Relaxed crystal structures

Zr4In2N (I41/amd), relaxed in r2SCAN:
{"group": "I4_1/amd", "origin": 2, "cell": {"a": 4.411, "c": 28.132}, "sites": [["Zr", "8e", 0, 0.25, 0.1235], ["Zr", "8e", 0, 0.25, 0.792], ["In", "8e", 0, 0.25, 0.294], ["N", "4a", 0, 0.75, 0.125]]}

InZr3N2 (P63/mmc), relaxed in r2SCAN:
{"group": "P6_3/mmc", "cell": {"a": 3.258, "c": 20.374}, "sites": [["In", "2b", 0, 0, 0.25], ["Zr", "2a", 0, 0, 0], ["Zr", "4f", "1/3", "2/3", 0.128], ["N", "4f", "1/3", "2/3", 0.5642]]}

InZr3N2 (P63/mmc), relaxed in PBEsol:
{"group": "P6_3/mmc", "cell": {"a": 3.238, "c": 20.146}, "sites": [["In", "2b", 0, 0, 0.25], ["Zr", "2a", 0, 0, 0], ["Zr", "4f", "1/3", "2/3", 0.1274], ["N", "4f", "1/3", "2/3", 0.5655]]}

Ti2In2N (R-3m), relaxed in r2SCAN:
{"group": "R-3m", "cell": {"a": 3.143, "c": 28.895}, "sites": [["Ti", "6c", 0, 0, 0.2964], ["In", "6c", 0, 0, 0.4513], ["N", "3a", 0, 0, 0]]}

Ti2In2N (P-3m1), relaxed in r2SCAN:
{"group": "P-3m1", "cell": {"a": 3.195, "c": 9.257}, "sites": [["Ti", "2d", "1/3", "2/3", 0.1085], ["In", "2d", "1/3", "2/3", 0.6372], ["N", "1a", 0, 0, 0]]}

Sr6In2N (Fm-3m), relaxed in r2SCAN:
{"group": "Fm-3m", "cell": {"a": 10.749}, "sites": [["Sr", "24e", 0.2374, 0, 0], ["In", "8c", 0.25, 0.25, 0.25], ["N", "4a", 0, 0, 0]]}

Sr6In2N (P-1), relaxed in r2SCAN:
{"group": "P-1", "cell": {"a": 7.448, "b": 7.469, "c": 7.696, "alpha": 118.86, "beta": 118.93, "gamma": 90.03}, "sites": [["Sr", "2i", 0.2077, 0.2787, 0.0093], ["Sr", "2i", 0.22, 0.2319, 0.4641], ["Sr", "2i", 0.2797, 0.8023, 0.0107], ["In", "2i", 0.2492, 0.7489, 0.4987], ["N", "1a", 0, 0, 0]]}

Sr7In3N2 (Cmmm), relaxed in r2SCAN:
{"group": "Cmmm", "cell": {"a": 5.222, "b": 26.263, "c": 5.244}, "sites": [["Sr", "2a", 0, 0, 0], ["Sr", "4i", 0, 0.1978, 0], ["Sr", "4i", 0, 0.398, 0], ["Sr", "4j", 0, 0.1005, 0.5], ["In", "2c", 0.5, 0, 0.5], ["In", "4j", 0, 0.2879, 0.5], ["N", "4i", 0, 0.1035, 0]]}

Ti2In2N (P63/mmc), relaxed in r2SCAN:
{"group": "P6_3/mmc", "cell": {"a": 3.139, "c": 19.296}, "sites": [["Ti", "4f", "1/3", "2/3", 0.0556], ["In", "4f", "1/3", "2/3", 0.6771], ["N", "2a", 0, 0, 0]]}
